Relaxed structures: I4/mcm Zr2Si(101) on P63mc GaN(10-10)

3 cells of Zr2Si(101) on 5 of GaN(10-10), with [10-1] along [2-423]; the film is strained by +1.2% and −3.1% in the plane and +0.4% along its normal. The learned potential PET-MAD placed the film on the substrate, for up to three pairs of terminations. DFT then relaxed up to 6 Å on each side of the interface, with the rest of the substrate held and the rest of the film rigid, and the same atoms of each slab alone.

The strained slab of I4/mcm Zr2Si(101) alone (18 Si and 36 Zr atoms), relaxed in r2SCAN+rVV10:
54
Lattice="-6.3647 5.1828 0 -3.1824 -10.3655 0 0 0 24" pbc="T T F"
Zr -5.914 -4.192 6.569
Zr -6.975 0.99 6.569
Zr -1.671 0.99 6.569
Si -6.148 -6.955 6.809
Si -7.209 -1.773 6.809
Si -1.905 -1.773 6.809
Zr -3.493 -6.256 7.258
Zr -4.553 -1.074 7.258
Zr -5.614 4.109 7.258
Zr -8.68 -3.568 8.481
Zr -3.376 -3.568 8.481
Zr -4.437 1.615 8.481
Si -4.947 -7.949 8.903
Si -6.007 -2.766 8.903
Si -7.068 2.417 8.903
Zr -6.229 -5.526 9.267
Zr -7.29 -0.343 9.267
Zr -1.986 -0.343 9.267
Zr -3.466 -6.229 10.574
Zr -4.527 -1.046 10.574
Zr -5.588 4.137 10.574
Si -3.688 -8.988 10.959
Si -4.749 -3.805 10.959
Si -5.809 1.378 10.959
Zr -7.378 -3.043 11.347
Zr -2.074 -3.043 11.347
Zr -3.135 2.14 11.347
Zr -6.17 -5.607 12.649
Zr -7.231 -0.424 12.649
Zr -1.927 -0.424 12.649
Si -8.805 -4.834 13.033
Si -3.501 -4.834 13.033
Si -4.561 0.349 13.033
Zr -3.715 -7.59 13.419
Zr -4.775 -2.408 13.419
Zr -5.836 2.775 13.419
Zr -7.33 -3.102 14.723
Zr -2.026 -3.102 14.723
Zr -3.087 2.081 14.723
Si -7.558 -5.858 15.096
Si -2.254 -5.858 15.096
Si -3.314 -0.675 15.096
Zr -4.883 -5.065 15.518
Zr -5.944 0.117 15.518
Zr -0.64 0.117 15.518
Zr -3.716 -7.566 16.718
Zr -4.776 -2.383 16.718
Zr -5.837 2.8 16.718
Si -6.374 -6.883 17.2
Si -7.434 -1.7 17.2
Si -2.131 -1.7 17.2
Zr -7.583 -4.44 17.426
Zr -2.279 -4.44 17.426
Zr -3.34 0.742 17.426
